Relaxed surfaces of Ba3Cr2S6 (R-3c)

Miller indices refer to the conventional cell with roughly a = 11.9 Å, c = 12.9 Å. A slab's termination, or an adsorbate's site, needn't be the most stable one. Unless it was free, the lattice is the bulk crystal's, which may come from another functional.

A (01-12) slab (12 Ba, 8 Cr and 24 S atoms, net moment 0.8 μB), relaxed in r2SCAN with the first 20 atoms held:
44
Lattice="8.092 0 0 0 11.9073 0 0 0 27.2577" pbc="T T F"
S 7.294 1.843 11.476
S 3.248 4.111 11.476
S 2.315 7.163 12.055
S 6.361 10.698 12.055
Cr 0.351 0 12.697
Ba 4.397 1.364 12.697
Ba 0.351 4.59 12.697
Cr 4.397 5.954 12.697
S 6.479 7.163 13.339
S 2.433 10.698 13.339
S 1.5 1.843 13.918
S 5.546 4.111 13.918
Ba 1.02 8.249 14.794
Ba 5.066 9.612 14.794
S 3.767 6.587 15.023
S 7.813 11.274 15.023
Cr 2.04 0 15.417
Cr 6.086 5.954 15.417
S 4.358 0.634 15.811
S 0.312 5.32 15.811
S 7.276 1.164 8.01
S 3.23 4.79 8.01
Ba 1.757 2.23 9.152
Ba 5.803 3.724 9.152
S 4.463 0.655 9.709
S 0.417 5.299 9.709
Cr 6.788 0.228 9.974
Cr 2.742 5.726 9.974
S 4.951 6.659 10.39
S 0.905 11.202 10.39
Ba 7.695 8.131 10.618
Ba 3.649 9.73 10.618
Ba 7.177 2.274 16.027
Ba 3.131 3.68 16.027
S 6.603 7.948 16.808
S 2.557 9.913 16.808
S 1.61 1.108 17.604
S 5.656 4.845 17.604
Cr 7.62 6.179 17.804
Cr 3.574 11.682 17.804
Ba 3.93 7.615 18.375
Ba 7.976 10.246 18.375
S 0.947 7.26 19.141
S 4.993 10.601 19.141

A (11-20) slab (12 Ba, 8 Cr and 24 S atoms), relaxed in r2SCAN:
44
Lattice="8.092 0 0 -1.3376 10.8788 0 0 0 26.3438" pbc="T T F"
Ba 1.152 0.509 8.137
Ba 2.225 4.93 8.137
S -0.17 7.055 8.381
S 2.21 9.263 8.381
S 3.63 2.071 8.871
S -0.253 3.368 8.871
Ba 5.066 8.159 9.027
S 6.419 0.373 9.531
S 5.05 5.067 9.531
Cr 5.735 2.72 10.089
Cr 7.363 5.467 10.133
Cr 2.768 10.851 10.133
Cr 1.02 8.159 10.194
S 1.603 5.839 10.861
S 0.437 10.479 10.861
S 6.985 7.5 11.442
S 3.146 8.818 11.442
Ba 1.689 2.72 11.582
S 4.596 1.521 11.969
S 6.873 3.918 11.969
Ba 4.373 6.025 12.495
Ba 5.759 10.293 12.495
Ba 0.327 6.025 13.848
Ba 1.713 10.293 13.848
S 0.55 1.521 14.374
S 2.827 3.918 14.374
Ba 5.735 2.72 14.762
S 2.939 7.5 14.902
S -0.9 8.818 14.902
S 5.649 5.839 15.483
S 4.483 10.479 15.483
Cr 5.066 8.159 16.149
Cr 3.317 5.467 16.211
Cr -1.278 10.851 16.211
Cr 1.689 2.72 16.255
S 2.373 0.373 16.813
S 1.004 5.067 16.813
Ba 1.02 8.159 17.316
S 7.676 2.071 17.473
S 3.793 3.368 17.473
S 3.876 7.055 17.963
S 6.256 9.263 17.963
Ba 5.198 0.509 18.206
Ba 6.271 4.93 18.206

A (01-12) slab (12 Ba, 8 Cr and 24 S atoms, net moment 2 μB), relaxed in r2SCAN with the first 18 atoms held:
44
Lattice="8.092 0 0 0 11.9073 0 0 0 26.6788" pbc="T T F"
S 5.105 6.587 11.447
S 1.059 11.274 11.447
Cr 3.377 0 11.841
Cr 7.423 5.954 11.841
S 5.696 0.634 12.235
S 1.65 5.32 12.235
Ba 0.351 2.295 12.464
Ba 4.397 3.659 12.464
S 7.963 7.796 13.339
S 3.917 10.065 13.339
S 2.984 1.209 13.918
S 7.03 4.745 13.918
Cr 5.066 0 14.561
Cr 1.02 5.954 14.561
Ba 5.066 7.317 14.561
Ba 1.02 10.544 14.561
S 7.147 1.209 15.203
S 3.101 4.745 15.203
S 0.566 1.567 7.912
S 3.895 6.152 8.374
S 7.992 10.854 8.432
Ba 1.471 4.357 8.945
Ba 5.779 1.193 8.992
Cr 1.663 0.103 9.365
Cr 5.774 5.896 9.446
S 7.822 7.015 9.649
S 3.727 10.774 9.665
S 6.765 3.977 10.327
S 2.9 1.947 10.368
Ba 2.354 8.174 10.839
Ba 6.407 9.606 11.032
S 6.128 9.896 15.778
S 2.096 7.802 15.873
Ba 1.789 2.189 16.791
S 4.518 0.599 16.937
Ba 5.704 3.76 16.854
S 0.432 5.245 16.899
Cr 6.757 11.724 17.047
Cr 2.767 5.779 17.217
S 4.906 6.832 17.695
Ba 7.684 8.056 17.741
Ba 3.629 9.702 17.715
S 0.8 11.056 17.804
S 3.196 4.083 18.65

A (12-32) slab (24 Ba, 16 Cr and 48 S atoms), relaxed in r2SCAN:
88
Lattice="10.9607 0 0 -0.9875 14.3628 0 0 0 29.1169" pbc="T T F"
S 8.329 5.679 8.033
S 9.723 2.755 8.055
S 5.431 2.693 8.393
Cr 7.569 3.541 8.408
Ba 10.185 8.035 8.46
Ba 1.872 2.486 8.658
S 1.076 5.616 8.83
S 7.338 12.822 9.092
S -0.071 13.562 9.066
Ba 4.584 14.09 9.182
Cr 9.941 4.618 9.585
Cr 9.378 11.76 9.654
S 0.528 10.52 9.915
S 8.118 9.664 9.959
Ba 3.218 9.038 10.116
Ba 9.509 0.838 10.601
S 7.897 3.696 10.625
S 3.871 5.989 10.62
Ba 6.939 6.799 10.635
Cr 1.008 12.739 11.049
S 3.087 0.649 11.118
S 0.456 3.451 11.147
Cr 1.476 5.679 11.233
S 10.061 6.411 11.207
S 3.407 11.985 11.156
Ba 4.971 3.188 11.658
S 9.635 12.451 11.838
Ba 6.51 11.602 11.919
S 6.598 0.457 12.038
S 1.855 7.849 12.455
S 5.341 8.71 12.495
Ba 9.991 9.277 12.522
Cr 3.502 13.887 12.802
Cr 3.982 6.736 12.944
S 2.544 4.824 13.345
Ba 9.052 4.291 13.374
S 6.106 5.682 13.504
S 1.409 12.962 13.592
Ba 1.504 1.77 13.686
S 9.374 1.014 13.86
Ba 3.022 10.3 14.094
S 4.59 1.35 14.393
Cr 6.994 0.658 14.478
S 4.935 12.787 14.451
Cr 6.484 7.88 14.639
S 8.889 7.187 14.723
S 7.556 10.113 14.666
Ba 9.469 12.6 15.023
S 4.104 7.524 15.257
Ba 1.014 6.768 15.431
S 0.122 9.939 15.525
S 7.373 2.855 15.613
Ba 4.426 4.246 15.743
S -0.026 3.713 15.772
Cr 9.497 1.801 16.173
Cr 8.989 9.013 16.315
Ba 2.501 13.624 16.595
S 7.15 14.19 16.622
S 0.663 0.689 16.661
S 6.881 8.081 17.079
Ba 5.981 11.298 17.198
S 2.856 10.449 17.279
Ba 8.508 5.35 17.459
S 3.417 2.126 17.91
Cr 1.042 2.859 17.884
S 2.062 5.086 17.97
S 10.391 7.888 17.998
S 9.084 10.915 17.961
Cr 0.522 10.162 18.068
Ba 6.54 1.739 18.482
S 9.608 2.549 18.497
S 5.581 4.841 18.491
Ba 3.969 7.7 18.516
Ba 9.273 13.862 19.001
S 1.003 12.38 19.201
S 4.373 13.236 19.158
Cr 3.537 3.919 19.532
Cr 3.113 11.14 19.462
Ba 7.907 8.81 19.935
S 5.153 10.078 20.025
S 1.601 9.338 20.051
S 1.442 2.922 20.287
Ba 0.645 6.051 20.459
Ba 3.294 0.503 20.657
Cr 5.91 4.996 20.709
S 8.047 5.844 20.724
S 5.15 2.859 21.084
S 3.755 5.783 21.062

A (11-23) slab (18 Ba, 12 Cr and 36 S atoms), relaxed in r2SCAN with the first 26 atoms held:
66
Lattice="8.092 0 0 0.6688 18.6709 0 0 0 26.6688" pbc="T T F"
S 1.059 9.315 11.369
S 6.884 14.175 11.694
S 7.03 2.349 11.831
Cr 3.377 9.806 11.93
S 7.816 17.263 12.03
S 7.963 5.437 12.166
S 5.696 10.298 12.492
Cr 1.02 3.318 12.798
S 3.917 7.607 12.827
S 3.101 1.975 13.06
Ba 5.066 4.623 13.195
Ba 8.443 11.82 13.195
S 5.105 16.222 13.473
Ba 4.397 13.125 13.592
Cr 7.423 15.502 13.665
Ba 2.357 17.879 13.738
S 1.65 14.781 13.857
Ba 5.735 0.512 14.135
Ba 1.02 7.709 14.135
S 2.984 10.358 14.27
S 2.169 4.725 14.503
Cr 5.066 9.014 14.532
S 0.39 2.035 14.838
S 6.215 6.895 15.163
S 7.03 13.74 15.3
Cr 2.708 2.526 15.399
S 2.306 17.119 7.765
S 8.434 11.884 8.628
S 7.97 5.879 8.669
Cr 4.175 16.86 8.902
S 6.494 17.117 8.985
S 3.796 9.39 9.539
Ba 1.063 14.88 9.636
Cr 1.822 10.667 9.718
Ba 5.536 12.128 9.653
Ba 0.308 0.328 9.767
S 4.17 14.875 9.946
Ba 4.361 1.982 10.123
S 5.14 4.9 10.104
Ba 2.397 6.39 10.134
Cr 7.471 4.332 10.253
S 1.582 3.328 10.362
Ba 6.357 7.763 10.488
S 3.833 17.957 10.854
Cr 5.74 16.3 11.136
S 2.775 12.076 11.185
S 7.246 9.972 15.591
S 7.941 16.866 15.603
S 5.036 3.092 16.034
S 3.216 0.257 16.124
Cr 1.196 14.913 16.137
S 3.095 13.233 16.64
Ba 7.864 4.554 16.782
Ba 5.048 16.124 16.802
S 4.534 8.981 17.002
Cr 6.758 7.969 17.097
Ba 1.847 10.376 17.067
Ba 3.703 5.882 17.206
S 0.99 7.458 17.248
Ba 5.643 11.854 17.262
Cr 4.227 1.615 17.602
Ba 0.392 0.212 17.68
S 2.278 2.932 17.819
S 2.121 16.073 17.856
S 5.51 0.152 18.612
S 6.248 6.427 18.669

A (32-54) slab (36 Ba, 24 Cr and 72 S atoms), relaxed in r2SCAN:
132
Lattice="10.9607 0 0 -0.9875 25.1325 0 0 0 27.8517" pbc="T T F"
S 7.585 18.07 7.988
S 8.184 23.465 8.517
Ba 9.149 20.327 8.763
Ba 0.67 24.224 8.948
Ba 8.611 1.419 8.989
S 0.067 18.024 8.976
S 2.664 1.82 9.094
S 1.823 5.088 9.101
S 3.185 9.295 9.122
S 3.808 23 9.177
S 5.378 5.788 9.286
Cr 8.953 16.773 9.347
Cr 3.887 3.882 9.369
S 9.779 9.57 9.379
S 6 2.72 9.452
Ba 8.512 12.769 9.456
Cr 6.03 22.988 9.49
Ba 10.122 6.408 9.557
Cr 1.106 10.122 9.642
Ba 6.263 8.776 9.665
S 1.963 12.207 9.786
S 6.939 15.309 9.774
S -0.553 15.051 10.28
S 5.62 11.762 10.501
Ba 5.899 18.164 10.521
S 2.866 17.458 10.558
Ba 3.986 14.475 10.742
Ba 2.292 20.51 10.74
S 6.984 21.391 10.832
S 8.917 3.822 10.876
Cr 6.461 4.506 11.005
Cr 8.472 23.386 10.992
S 6.367 24.62 11.017
S 10.814 0.23 11.101
Cr 3.481 10.758 11.05
Cr 0.471 17.107 11.102
S -0.399 22.175 11.107
Ba 3.023 6.934 11.225
Ba 4.506 0.706 11.29
Ba 1.019 3.173 11.441
S 8.958 17.838 11.365
S 4.119 3.993 11.667
S 7.629 6.707 11.664
S 1.393 9.703 11.827
S 4.928 9.258 12.365
S 8.391 11.937 12.405
S 0.147 6.277 12.515
Ba 0.513 12.834 12.552
Ba 7.963 15.213 12.715
Ba 9.436 9.036 12.785
S 0.871 18.87 12.82
S 2.358 23.235 12.8
Cr 5.997 11.433 12.936
S 1.621 15.688 12.887
Cr 9.008 5.184 12.991
S 3.645 12.147 13.008
Cr 3.01 17.648 12.969
S 4.395 19.674 12.999
Cr 0.025 23.966 12.953
Ba 8.508 1.392 13.195
S 5.108 16.508 13.224
Ba 8.952 20.211 13.195
Ba 5.427 22.628 13.446
S 8.597 23.455 13.401
S 6.908 4.073 13.502
S 2.051 0.952 13.593
S 5.584 0.551 14.35
S 10.44 3.673 14.258
Ba 6.077 7.129 14.405
S 2.907 6.302 14.45
S 6.396 13.25 14.628
Ba 3.983 3.233 14.657
Ba 2.552 9.546 14.657
S 7.858 17.611 14.844
Cr 0.517 5.792 14.899
S 7.109 10.083 14.852
Cr 8.494 12.109 14.882
Cr 5.507 18.325 14.915
Cr 2.496 24.573 14.86
S -0.328 10.887 15.031
S 9.883 14.07 14.965
S 9.146 6.523 15.051
Ba 3.54 14.544 15.137
Ba 2.067 20.722 15.067
Ba 0.029 16.924 15.3
S 0.396 23.481 15.337
S 3.113 17.82 15.447
S 6.576 20.5 15.487
S 10.111 20.054 16.025
S 8.372 0.632 16.185
S 3.875 23.05 16.188
Ba 0.512 1.452 16.411
S 2.545 11.919 16.486
Ba 7.985 3.919 16.561
Ba 8.481 22.824 16.627
S 0.942 7.582 16.745
Cr 0.072 12.65 16.75
Cr 6.03 0.119 16.846
S 1.677 4.395 16.751
S 5.137 5.138 16.835
Cr 8.023 18.999 16.801
Cr 3.032 6.371 16.859
S 3.574 0.803 16.975
S 4.52 8.367 17.019
Ba 9.211 9.247 17.111
Ba 7.518 15.283 17.11
Ba 5.604 11.594 17.331
S 8.638 12.299 17.293
S 5.884 17.995 17.351
S 1.096 14.707 17.572
S 4.565 14.449 18.078
S 9.541 17.551 18.066
Cr -0.563 19.635 18.21
Ba 5.24 20.981 18.187
Ba 1.381 23.35 18.295
S 6.491 1.905 18.4
Cr 5.474 6.77 18.361
Ba 2.992 16.989 18.396
Cr 8.604 0.743 18.483
Cr 2.55 12.985 18.504
S 1.725 20.187 18.472
S 6.126 23.97 18.566
S 7.696 6.758 18.675
S 8.318 20.462 18.73
S 9.827 2.805 18.758
S 9.68 24.67 18.75
Ba 3.88 3.206 18.862
Ba -0.127 5.533 18.904
S 0.476 11.734 18.876
Ba 2.355 9.431 19.088
S 3.319 6.292 19.335
S 3.918 11.687 19.864
